Relaxed structures from a DFT study of an O vacancy holding one H in amorphous InGaZnO4 of low density (5.24 g/cm³)

They can include metastable forms and reference structures, such as a clean host or a free molecule. Learned potentials proposed many of the starting structures, and made any amorphous part.

A periodic cell (Ga24HIn24O95Zn24, charge -1), relaxed in HSE06:
168
Lattice="13.4297 0 0 0 13.4297 0 0 0 13.4297" pbc="T T T"
In 11.524 0.236 0.026
In 7.82 5.211 0.008
O 4.2 2.106 0.067
Zn 4.306 5.957 0.083
O 8.858 9.764 0.133
O 5.333 10.168 0.24
O 7.051 1.838 0.342
O 12.571 2.474 0.783
O 11.378 7.752 0.785
O 10.034 1.594 0.923
Ga 9.659 11.189 1.115
O 2.066 0.061 1.4
O 1.903 2.989 1.443
O 8.579 6.492 1.401
In 9.54 8.26 1.592
O 5.251 12.897 1.578
O 8.001 3.909 1.742
O 3.568 5.291 1.691
Ga 4.764 11.088 1.67
In 13.2 8.073 1.781
O 12.492 13.206 1.753
Ga 6.777 2.614 2.042
In 0.579 1.315 2.077
Ga 3.571 3.483 2.124
O 8.692 12.281 2.198
In 11.205 2.84 2.328
O 10.544 10.117 2.288
O 3.171 10.744 2.408
Zn 9.375 0.577 2.461
O 1.686 7.693 2.482
O 5.172 2.926 2.818
O 6.243 10.733 2.778
Zn 8.881 5.194 2.881
O 7.596 1.277 3.022
O 10.796 4.689 3.031
O 0.005 9.787 3.014
Zn 12.867 11.715 2.998
Zn 2.407 12.42 2.996
In 6.753 12.772 2.998
In 2.388 5.965 3.313
Zn 2.053 9.429 3.276
O 12.106 7.271 3.449
O 8.606 8.469 3.465
H 0.909 12.265 3.621
O 12.781 2.23 3.655
O 0.459 4.927 3.67
O 1.786 1.503 3.933
O 10.19 1.575 3.905
O 2.968 3.94 3.91
Ga 12.135 5.519 3.995
Zn 9.639 10.128 3.969
Ga 1.21 3.254 4.274
Ga 6.572 9.777 4.259
O 7.994 5.526 4.606
O 6.135 8.045 4.568
O 11.948 12.624 4.586
Ga 11.782 1.008 4.718
Ga 7.858 7.339 4.715
In 12.643 8.711 4.81
Zn 8.188 1.325 4.91
Zn 4.617 3.196 4.851
O 3.331 6.63 5.017
O 6.702 13.167 5.049
O 8.062 10.621 5.098
Ga 2.712 0.469 5.214
O 2.854 9.49 5.151
Zn 4.401 8.263 5.436
O 10.949 9.788 5.397
Zn 3.524 11.415 5.376
O 5.382 10.57 5.549
O 6.709 2.569 5.564
O 4.218 1.469 5.657
O 11.875 5.527 5.832
O 0.246 10.215 5.889
O 0.539 7.57 6.039
O 1.041 3.641 6.053
In 7.551 4.286 6.24
Ga 6.79 11.636 6.18
O 8.599 7.878 6.3
In 12.099 11.486 6.304
Ga 5.822 1.013 6.416
O 11.873 1.482 6.509
Ga 1.579 9.104 6.466
O 8.685 0.716 6.646
O 4.712 4.394 6.559
Ga 3.583 5.841 6.633
O 1.608 0.707 6.72
In 0.354 5.534 6.682
In 9.397 9.778 6.874
O 9.402 3.721 6.986
Zn 10.049 1.935 7.207
In 0.266 2.25 7.317
Zn 10.987 4.658 7.336
O 4.56 7.379 7.308
O 3.042 11.588 7.394
O 10.36 11.565 7.436
O 5.836 12.753 7.36
O 7.151 5.625 7.782
O 2.141 5.733 7.771
O 7.77 10.926 7.754
O 12.733 4.084 8.127
In 8.861 6.875 8.073
O 13.035 12.038 8.054
O 5.743 1.79 8.175
Zn 4.862 3.469 8.22
O 2.071 8.916 8.201
Ga 4.63 11.693 8.236
In 1.513 12.73 8.243
In 8.888 12.792 8.163
Ga 5.967 6.917 8.345
O 10.089 8.566 8.454
Zn 12.035 0.078 8.592
Zn 1.357 7.235 8.835
O 5.245 10.062 8.813
O 10.342 0.81 8.923
O 0.195 1.172 9.081
O 13.008 6.685 9.134
O 7.364 7.992 9.067
O 10.201 5.727 9.164
In 3.743 8.736 9.409
Ga 5.881 0.69 9.632
In 7.191 10.035 9.613
In 11.323 7.674 9.731
O 7.522 13.242 9.686
O 4.588 12.727 9.779
O 4.459 4.045 9.933
O 5.125 7.007 10.005
In 12.658 4.825 10.067
O 1.763 12.584 10.325
O 2.46 7.272 10.435
Zn 3.631 5.69 10.456
Zn 10.562 1.679 10.598
O 8.767 11.046 10.689
O 11.051 3.581 10.79
Zn 0.661 0.744 10.907
Zn 6.912 7.246 10.979
Ga 3.355 12.028 11.022
Ga 9.824 5.057 11.093
O 3.546 10.137 11.114
O 5.794 1.535 11.248
Ga 8.283 12.779 11.312
O 11.393 8.93 11.393
O 8.396 6.204 11.547
O 11.407 6.189 11.455
O 6.422 9.124 11.498
O 12.185 1.022 11.675
O 0.203 4.187 11.74
O 9.221 0.88 11.797
In 4.939 3.35 11.865
Zn 10.122 10.274 11.882
O 3.238 4.778 12.215
O 1.673 1.613 12.263
Zn 1.997 7.624 12.284
Ga 4.665 9.226 12.298
Zn 12.296 2.945 12.366
O 9.037 3.816 12.432
Ga 11.997 7.59 12.538
O 7.093 12.325 12.591
O 3.816 12.836 12.579
O 5.881 4.987 12.824
In 1.749 3.594 12.917
O 3.821 7.733 12.88
Zn 7.132 10.401 12.968
In 5.689 0.37 13.095
Ga 8.727 2.13 13.094
O 0.328 7.724 13.097
O 10.511 11.882 13.071
Ga 2.862 0.781 13.389

A periodic cell (Ga24HIn24O95Zn24, charge +1), relaxed in r2SCAN:
168
Lattice="13.4297 0 0 0 13.4297 0 0 0 13.4297" pbc="T T T"
In 11.498 0.289 0.038
In 7.788 5.262 0.049
Zn 4.267 5.986 0.108
O 4.19 2.188 0.196
O 8.866 9.806 0.247
O 5.297 10.206 0.243
O 7.063 1.781 0.485
O 12.62 2.407 0.746
O 11.38 7.946 0.793
O 10.045 1.668 0.944
O 1.914 13.366 0.946
Ga 9.642 11.285 1.129
O 1.846 2.874 1.408
O 8.613 6.499 1.469
In 9.542 8.287 1.629
O 3.498 5.188 1.657
O 7.945 3.945 1.771
In 13.235 8.114 1.79
Ga 4.865 10.964 1.781
O 5.078 12.888 1.754
O 12.442 13.166 1.793
In 0.635 1.147 2.031
Ga 3.561 3.345 2.024
Ga 6.763 2.639 2.145
O 8.696 12.408 2.192
In 11.349 2.877 2.316
O 10.695 10.419 2.378
Zn 3.07 12.918 2.446
Zn 9.432 0.674 2.534
O 1.737 7.766 2.494
O 6.444 10.708 2.706
O 3.346 10.93 2.795
O 5.126 2.875 2.892
Zn 8.921 5.149 2.899
Zn 12.407 11.531 2.86
O 10.841 4.714 3.012
O 0.061 9.878 3.015
In 6.789 12.801 3.017
O 7.653 1.336 3.14
In 2.396 5.96 3.269
Zn 2.044 9.505 3.317
O 12.025 7.392 3.439
O 8.629 8.589 3.497
O 2.083 0.651 3.612
O 0.391 5.079 3.611
O 13.111 2.2 3.695
O 10.487 1.613 3.807
O 2.806 3.729 3.826
Ga 12.072 5.648 4.019
Zn 9.725 10.241 4.014
Ga 1.031 3.422 4.226
Ga 6.785 9.702 4.183
O 6.223 7.987 4.507
O 8.071 5.491 4.627
O 12.201 12.586 4.571
Ga 11.958 0.956 4.704
Ga 7.941 7.302 4.72
In 12.699 8.76 4.834
Zn 4.453 3.111 4.878
Zn 3.719 11.262 4.905
Zn 7.989 1.274 5.027
O 3.394 6.525 4.965
O 2.934 9.393 5.147
O 8.148 10.68 5.119
O 6.604 13.143 5.06
Ga 2.717 0.141 5.299
Zn 4.494 8.169 5.377
O 11.018 9.844 5.434
O 5.478 10.472 5.404
O 4.08 1.369 5.677
O 6.566 2.53 5.652
O 11.821 5.583 5.851
O 0.351 10.239 5.915
O 0.987 3.675 6.028
O 0.583 7.556 5.998
In 7.503 4.245 6.244
Ga 6.768 11.592 6.165
O 8.681 7.895 6.283
In 12.186 11.508 6.36
Ga 5.662 0.979 6.487
O 11.905 1.432 6.488
Ga 1.648 9.059 6.462
O 8.743 0.677 6.608
O 4.597 4.313 6.556
Ga 3.53 5.809 6.637
O 1.505 0.594 6.686
In 0.286 5.572 6.762
H 2.972 11.763 6.797
In 9.429 9.822 6.896
O 9.375 3.682 6.958
Zn 10.091 1.924 7.134
In 0.255 2.257 7.308
Zn 10.918 4.671 7.34
O 4.539 7.342 7.271
O 5.769 12.691 7.338
O 10.379 11.631 7.438
O 7.117 5.615 7.762
O 2.108 5.736 7.811
O 7.756 10.934 7.769
O 2.959 11.561 7.771
O 12.674 4.067 8.124
In 8.831 6.881 8.071
O 5.63 1.748 8.24
Zn 4.794 3.461 8.238
O 2.077 8.896 8.212
O 12.992 11.999 8.199
In 8.854 12.808 8.192
Ga 5.918 6.884 8.35
Ga 4.708 11.683 8.388
In 1.397 12.86 8.437
Zn 11.95 0.044 8.637
O 9.968 8.642 8.56
O 5.272 10.021 8.839
O 10.3 0.859 8.921
Zn 1.318 7.253 8.873
O 12.953 6.693 9.043
O 0.155 1.183 9.091
O 7.314 7.948 9.082
O 10.18 5.726 9.157
In 3.727 8.729 9.442
In 7.245 9.985 9.638
Ga 5.866 0.739 9.747
In 11.289 7.713 9.737
O 7.491 13.25 9.744
O 4.435 4.071 9.945
O 4.607 12.744 9.875
O 5.069 7.002 10.018
In 12.59 4.854 10.06
Zn 3.557 5.691 10.433
O 2.409 7.281 10.47
O 1.737 12.669 10.488
Zn 10.491 1.715 10.602
O 10.99 3.605 10.81
O 8.752 11.044 10.761
Zn 0.598 0.854 10.965
Zn 6.844 7.207 11.001
Ga 9.767 5.081 11.113
O 3.535 10.163 11.135
Ga 3.345 12.046 11.093
O 5.799 1.601 11.351
O 11.428 8.979 11.402
Ga 8.272 12.784 11.378
O 11.354 6.241 11.455
O 6.418 9.108 11.548
O 8.374 6.253 11.584
O 12.162 1.075 11.669
O 9.194 0.909 11.837
O 0.074 4.313 11.818
In 4.879 3.413 11.898
Zn 10.171 10.313 11.895
O 1.835 1.875 11.988
O 3.182 4.853 12.228
Zn 1.979 7.576 12.325
Ga 4.648 9.225 12.305
Zn 12.211 2.995 12.37
O 8.977 3.841 12.46
Ga 11.982 7.618 12.551
O 3.884 12.941 12.576
O 7.103 12.328 12.698
O 5.847 5.061 12.836
O 3.786 7.766 12.945
In 1.643 3.727 12.962
Zn 7.141 10.384 12.99
Ga 8.701 2.158 13.149
O 0.313 7.651 13.137
O 10.476 11.931 13.053
In 5.697 0.39 13.178
Ga 2.832 0.928 13.174

A periodic cell (Ga24HIn24O95Zn24, charge +1), relaxed in HSE06:
168
Lattice="13.4297 0 0 0 13.4297 0 0 0 13.4297" pbc="T T T"
In 7.77 5.236 0.035
In 11.517 0.283 0.054
Zn 4.258 5.985 0.122
O 4.215 2.173 0.156
O 8.861 9.822 0.264
O 5.318 10.179 0.266
O 7.075 1.761 0.493
O 12.635 2.426 0.766
O 11.357 7.961 0.804
O 10.064 1.676 0.921
O 1.922 13.385 0.938
Ga 9.646 11.294 1.142
O 1.878 2.869 1.371
O 8.598 6.48 1.432
In 9.495 8.267 1.586
O 3.496 5.209 1.687
O 5.093 12.88 1.75
O 7.916 3.946 1.766
In 13.214 8.134 1.795
Ga 4.882 10.966 1.785
O 12.48 13.178 1.785
In 0.657 1.16 2.031
Ga 3.548 3.374 2.046
Ga 6.749 2.634 2.139
O 8.669 12.446 2.137
In 11.369 2.873 2.322
O 10.698 10.475 2.402
Zn 3.06 12.898 2.435
Zn 9.406 0.709 2.509
O 1.712 7.761 2.482
O 6.442 10.714 2.734
O 3.354 10.92 2.778
O 5.115 2.886 2.883
Zn 8.915 5.141 2.881
Zn 12.407 11.547 2.871
O 10.846 4.702 3.013
O 0.056 9.873 3.022
In 6.794 12.805 3.012
O 7.637 1.345 3.151
In 2.368 5.971 3.266
Zn 2.044 9.502 3.297
O 12.053 7.386 3.45
O 8.671 8.547 3.479
O 2.075 0.624 3.61
O 0.388 5.076 3.617
O 13.127 2.196 3.696
O 10.515 1.599 3.779
O 2.783 3.721 3.827
Ga 12.069 5.645 4.019
Zn 9.738 10.18 4.023
Ga 1.018 3.428 4.243
Ga 6.765 9.71 4.207
O 6.239 7.986 4.492
O 8.082 5.492 4.627
O 12.218 12.587 4.596
Ga 11.969 0.954 4.703
Ga 7.955 7.302 4.718
In 12.707 8.752 4.841
Zn 4.428 3.114 4.885
Zn 3.718 11.238 4.91
Zn 7.968 1.264 5.044
O 3.375 6.499 4.954
O 2.932 9.367 5.135
O 8.151 10.646 5.127
O 6.618 13.127 5.052
Ga 2.712 0.138 5.301
Zn 4.492 8.127 5.351
O 5.482 10.469 5.427
O 11.028 9.821 5.453
O 4.094 1.355 5.648
O 6.588 2.533 5.703
O 11.833 5.572 5.851
O 0.35 10.219 5.924
O 0.975 3.675 6.041
O 0.573 7.55 6.013
In 7.547 4.248 6.245
Ga 6.778 11.59 6.165
O 8.686 7.891 6.285
In 12.188 11.486 6.361
Ga 5.649 0.983 6.498
O 11.922 1.454 6.478
Ga 1.653 9.044 6.457
O 8.79 0.641 6.583
O 4.545 4.288 6.568
Ga 3.516 5.799 6.632
O 1.534 0.622 6.712
In 0.285 5.566 6.764
H 2.959 11.764 6.817
In 9.435 9.814 6.904
O 9.395 3.676 6.967
Zn 10.1 1.912 7.135
O 4.558 7.309 7.231
In 0.256 2.261 7.319
O 5.774 12.69 7.327
Zn 10.931 4.678 7.356
O 10.39 11.608 7.451
O 7.127 5.624 7.743
O 2.094 5.747 7.802
O 7.765 10.937 7.772
O 2.962 11.581 7.785
O 12.689 4.082 8.147
In 8.826 6.893 8.076
O 5.589 1.734 8.247
O 2.108 8.885 8.201
O 13.006 12.007 8.176
In 8.872 12.803 8.178
Zn 4.757 3.447 8.252
Ga 5.919 6.887 8.331
Ga 4.713 11.693 8.383
In 1.397 12.869 8.435
Zn 11.959 0.041 8.633
O 9.977 8.63 8.555
O 10.307 0.847 8.925
Zn 1.322 7.257 8.88
O 5.263 10.033 8.853
O 0.153 1.182 9.089
O 12.953 6.707 9.098
O 7.308 7.957 9.071
O 10.173 5.743 9.155
In 3.722 8.748 9.466
In 7.234 9.989 9.629
Ga 5.868 0.737 9.747
In 11.283 7.715 9.746
O 7.498 13.26 9.712
O 4.614 12.74 9.875
O 4.429 4.079 9.959
O 5.062 7.02 9.989
In 12.581 4.865 10.077
Zn 3.566 5.71 10.461
O 2.41 7.305 10.482
O 1.74 12.665 10.476
Zn 10.488 1.714 10.607
O 10.984 3.617 10.814
O 8.728 11.044 10.764
Zn 0.594 0.846 10.965
Zn 6.842 7.221 10.986
Ga 9.76 5.085 11.117
Ga 3.347 12.051 11.09
O 3.541 10.167 11.153
O 5.816 1.609 11.34
O 11.412 8.984 11.398
Ga 8.247 12.795 11.352
O 11.334 6.255 11.47
O 6.409 9.113 11.539
O 8.347 6.228 11.574
O 12.158 1.081 11.692
O 9.176 0.903 11.823
O 0.071 4.311 11.819
In 4.883 3.412 11.892
Zn 10.184 10.351 11.887
O 1.836 1.869 11.979
O 3.181 4.848 12.242
Zn 1.962 7.626 12.331
Ga 4.652 9.228 12.323
Zn 12.205 3.002 12.386
O 8.965 3.831 12.456
Ga 11.962 7.639 12.561
O 3.887 12.946 12.566
O 7.072 12.336 12.656
O 5.833 5.049 12.841
In 1.647 3.714 12.933
O 3.779 7.771 12.948
Zn 7.144 10.398 12.971
Ga 8.701 2.146 13.14
O 0.289 7.698 13.145
O 10.504 11.932 13.074
In 5.694 0.402 13.166
Ga 2.842 0.936 13.167

A periodic cell (Ga24HIn24O95Zn24, charge +1), relaxed in r2SCAN:
168
Lattice="13.4297 0 0 0 13.4297 0 0 0 13.4297" pbc="T T T"
Ga 2.885 0.813 0.056
O 3.894 2.408 0.189
Zn 4.223 5.95 0.167
O 8.842 9.702 0.208
O 5.327 10.013 0.297
O 6.942 1.835 0.401
O 12.393 2.642 0.745
O 11.392 7.966 0.734
O 9.917 1.628 1.001
Ga 9.45 11.262 1.096
O 8.599 6.473 1.4
O 5.234 12.806 1.442
O 1.628 3.15 1.549
O 12.444 13.163 1.506
In 0.422 1.342 1.616
In 9.57 8.23 1.598
O 2.217 0.305 1.68
O 7.991 3.896 1.706
In 13.236 8.134 1.729
Ga 4.858 10.981 1.713
O 3.505 5.196 1.768
Ga 6.735 2.646 2.108
Ga 3.475 3.339 2.084
O 8.506 12.353 2.177
In 11.124 2.877 2.342
O 10.65 10.52 2.294
Zn 9.319 0.555 2.531
O 1.717 7.803 2.46
O 3.378 10.896 2.75
Zn 12.377 11.584 2.721
O 6.344 10.763 2.803
O 5.114 2.902 2.867
Zn 8.835 5.178 2.872
O 0.029 9.913 2.921
Zn 3.33 13.031 3.032
O 7.61 1.354 3.102
O 10.761 4.716 3.089
In 6.541 12.912 3.122
In 2.294 5.996 3.242
Zn 2.034 9.588 3.196
O 12.048 7.385 3.376
O 8.758 8.534 3.454
O 13.096 2.083 3.596
O 0.378 5.07 3.638
H 4.764 0.065 3.733
O 10.341 1.547 3.88
O 2.789 3.361 3.91
Zn 9.687 10.252 3.944
Ga 12.042 5.661 4.012
Ga 0.973 3.364 4.178
Ga 6.639 9.797 4.28
O 12.195 12.619 4.446
O 6.223 8.042 4.517
O 8.021 5.564 4.582
Ga 11.938 0.974 4.687
Ga 7.97 7.38 4.688
In 12.707 8.767 4.764
O 2.567 12.581 4.762
Zn 4.573 2.953 4.903
O 3.375 6.337 4.93
Zn 8.246 1.36 4.954
Zn 3.701 11.063 4.961
O 2.951 9.248 5.08
O 8.145 10.581 5.136
O 6.973 13.157 5.158
Zn 4.451 7.969 5.283
O 11.039 9.883 5.353
O 6.71 2.608 5.532
O 5.474 10.606 5.559
O 11.794 5.683 5.843
O 0.376 10.226 5.826
O 4.439 1.331 6.027
O 0.795 3.638 5.972
O 0.587 7.555 5.96
Ga 3.04 0.208 6.139
In 7.541 4.322 6.21
In 12.226 11.534 6.231
Ga 6.885 11.63 6.232
O 8.723 7.921 6.256
Ga 1.658 9.05 6.405
O 11.847 1.41 6.488
O 4.63 4.225 6.594
Ga 3.534 5.685 6.633
Ga 6.211 1.068 6.65
In 0.283 5.568 6.687
O 8.409 0.947 6.87
O 9.42 3.74 6.893
In 9.496 9.856 6.854
O 1.611 0.923 7.001
Zn 10.037 1.974 7.217
O 4.523 7.258 7.195
Zn 10.906 4.775 7.338
O 10.375 11.781 7.264
In 0.137 2.321 7.426
O 3.135 12.158 7.446
O 6.032 12.76 7.498
O 7.149 5.642 7.755
O 2.084 5.7 7.769
O 7.853 10.912 7.789
O 12.637 4.124 8.12
In 8.831 6.952 8.054
O 13.032 12.007 8.075
O 2.113 8.975 8.163
In 8.839 12.833 8.215
Zn 4.856 3.389 8.281
Ga 5.912 6.891 8.288
Ga 4.697 11.812 8.302
O 5.97 1.853 8.386
O 10.04 8.673 8.506
In 1.405 12.867 8.485
Zn 11.93 13.426 8.576
Zn 1.366 7.279 8.778
O 5.204 10.113 8.776
O 10.307 0.857 8.912
O 7.282 7.998 9.024
O 10.185 5.786 9.128
O 13.012 6.71 9.063
O 0.049 1.156 9.203
In 3.741 8.768 9.442
In 7.175 10.031 9.609
In 11.33 7.711 9.685
Ga 6 0.696 9.798
O 4.672 12.742 9.915
O 7.614 13.203 9.885
O 4.369 4.001 9.975
O 5.065 6.983 9.955
In 12.643 4.864 10.063
Zn 3.565 5.679 10.415
O 2.428 7.29 10.4
O 1.739 12.674 10.516
Zn 10.457 1.734 10.582
O 10.98 3.621 10.745
O 8.79 10.912 10.697
Zn 6.843 7.213 10.929
Zn 0.525 0.796 11.064
Ga 9.77 5.081 11.055
Ga 3.364 12.064 11.086
O 3.53 10.174 11.153
O 5.722 1.552 11.396
O 11.392 6.176 11.443
O 11.45 8.929 11.378
O 8.365 6.245 11.522
O 6.356 9.077 11.481
Ga 8.483 12.634 11.472
O 0.218 4.043 11.632
O 12.06 1.071 11.673
O 9.234 0.9 11.912
In 4.886 3.409 11.928
Zn 10.078 10.117 11.902
O 3.125 4.898 12.23
Zn 12.169 3.004 12.317
Zn 1.974 7.457 12.265
Ga 4.605 9.177 12.311
O 8.958 3.826 12.401
Ga 12.005 7.564 12.513
O 7.167 12.174 12.637
O 3.802 12.928 12.627
O 1.365 1.491 12.664
O 5.815 5.052 12.859
O 3.757 7.7 12.91
O 10.159 11.922 12.916
In 1.711 3.621 12.971
Zn 7.103 10.253 12.964
In 5.8 0.228 13.065
O 0.323 7.56 13.103
Ga 8.626 2.188 13.164
In 11.211 0.253 13.346
In 7.779 5.25 13.418

A periodic cell (Ga24HIn24O95Zn24, charge +1), relaxed in HSE06:
168
Lattice="13.4297 0 0 0 13.4297 0 0 0 13.4297" pbc="T T T"
Ga 2.88 0.838 0.046
O 3.939 2.387 0.203
Zn 4.211 5.946 0.175
O 8.833 9.726 0.227
O 5.345 9.989 0.317
O 6.967 1.81 0.414
O 12.416 2.656 0.765
O 11.357 7.956 0.754
O 9.944 1.623 0.975
Ga 9.464 11.273 1.118
O 8.548 6.457 1.372
O 5.249 12.786 1.434
O 1.653 3.145 1.511
In 9.503 8.204 1.546
O 12.481 13.18 1.5
In 0.435 1.363 1.646
O 2.207 0.311 1.658
O 7.997 3.884 1.7
In 13.209 8.162 1.731
Ga 4.873 10.973 1.719
O 3.499 5.197 1.786
Ga 6.74 2.642 2.105
Ga 3.486 3.337 2.08
O 8.486 12.387 2.134
In 11.129 2.877 2.33
O 10.659 10.577 2.327
O 1.698 7.804 2.426
Zn 9.312 0.579 2.518
O 3.384 10.885 2.739
Zn 12.387 11.604 2.734
O 6.345 10.762 2.823
O 5.13 2.925 2.864
Zn 8.838 5.174 2.856
O 0.027 9.911 2.927
Zn 3.309 13.016 3.018
O 7.607 1.358 3.116
O 10.78 4.715 3.067
In 6.546 12.908 3.113
In 2.274 6.017 3.215
Zn 2.032 9.58 3.176
O 12.105 7.371 3.392
O 8.812 8.485 3.442
O 13.139 2.073 3.615
O 0.405 5.05 3.648
H 4.773 0.044 3.716
O 10.392 1.544 3.839
O 2.793 3.278 3.893
Ga 12.064 5.645 4.001
Zn 9.711 10.196 3.957
Ga 1 3.352 4.204
Ga 6.632 9.799 4.298
O 6.242 8.038 4.498
O 12.219 12.621 4.476
O 8.043 5.562 4.582
Ga 11.961 0.977 4.686
Ga 7.986 7.377 4.689
In 12.717 8.757 4.777
O 2.581 12.575 4.764
Zn 4.559 2.947 4.909
O 3.349 6.316 4.907
Zn 3.704 11.044 4.946
Zn 8.192 1.345 4.969
O 2.95 9.231 5.069
O 8.149 10.556 5.142
O 6.969 13.138 5.15
Zn 4.453 7.932 5.247
O 11.053 9.858 5.379
O 6.711 2.619 5.582
O 5.476 10.598 5.57
O 11.822 5.651 5.829
O 0.375 10.208 5.837
O 4.438 1.31 6.011
O 0.821 3.634 5.993
O 0.579 7.552 5.981
Ga 3.033 0.2 6.143
In 7.59 4.322 6.209
In 12.23 11.515 6.236
Ga 6.886 11.626 6.23
O 8.733 7.918 6.259
Ga 1.667 9.038 6.404
O 11.864 1.431 6.482
O 4.566 4.2 6.604
Ga 3.519 5.682 6.618
Ga 6.184 1.068 6.669
In 0.297 5.558 6.676
O 8.423 0.93 6.866
O 9.444 3.737 6.906
In 9.499 9.853 6.863
O 1.626 0.932 7.025
O 4.545 7.225 7.144
Zn 10.044 1.962 7.216
Zn 10.93 4.776 7.343
O 10.383 11.764 7.274
In 0.145 2.324 7.433
O 3.132 12.167 7.46
O 6.025 12.754 7.487
O 7.157 5.654 7.73
O 2.075 5.723 7.759
O 7.857 10.918 7.791
O 12.664 4.138 8.137
In 8.824 6.963 8.058
O 13.044 12.011 8.06
O 2.137 8.962 8.156
In 8.848 12.83 8.203
Zn 4.813 3.381 8.292
Ga 5.908 6.892 8.266
Ga 4.695 11.821 8.307
O 5.93 1.845 8.394
O 10.034 8.672 8.51
In 1.404 12.867 8.485
Zn 11.938 13.424 8.571
Zn 1.36 7.282 8.792
O 5.194 10.126 8.801
O 10.31 0.842 8.916
O 7.272 8.002 9.013
O 10.179 5.806 9.123
O 13.004 6.735 9.127
O 0.047 1.156 9.196
In 3.731 8.787 9.466
In 7.169 10.029 9.599
In 11.316 7.722 9.696
Ga 5.984 0.704 9.809
O 7.604 13.224 9.849
O 5.051 7.001 9.922
O 4.661 12.75 9.916
O 4.357 4.008 9.991
In 12.619 4.883 10.074
Zn 3.566 5.695 10.44
O 2.426 7.315 10.416
O 1.734 12.657 10.506
Zn 10.46 1.733 10.583
O 10.968 3.634 10.744
O 8.763 10.93 10.701
Zn 6.833 7.222 10.913
Zn 0.527 0.791 11.056
Ga 9.758 5.086 11.059
Ga 3.36 12.071 11.094
O 3.535 10.179 11.175
O 5.723 1.559 11.406
O 11.422 8.937 11.382
Ga 8.435 12.66 11.436
O 8.327 6.21 11.511
O 11.357 6.196 11.457
O 6.349 9.082 11.476
O 12.061 1.085 11.693
O 0.185 4.097 11.656
O 9.225 0.886 11.894
In 4.865 3.404 11.931
Zn 10.091 10.176 11.899
O 3.123 4.879 12.24
Zn 12.165 3.014 12.33
Zn 1.95 7.534 12.271
Ga 4.611 9.177 12.328
O 8.95 3.811 12.399
Ga 11.972 7.584 12.526
O 1.406 1.532 12.605
O 7.129 12.191 12.596
O 3.796 12.947 12.623
O 5.799 5.029 12.869
O 3.747 7.704 12.911
Zn 7.102 10.277 12.95
In 1.686 3.636 12.954
O 10.198 11.918 12.951
In 5.786 0.243 13.077
O 0.29 7.63 13.106
Ga 8.635 2.168 13.154
In 11.24 0.238 13.353
In 7.757 5.212 13.405
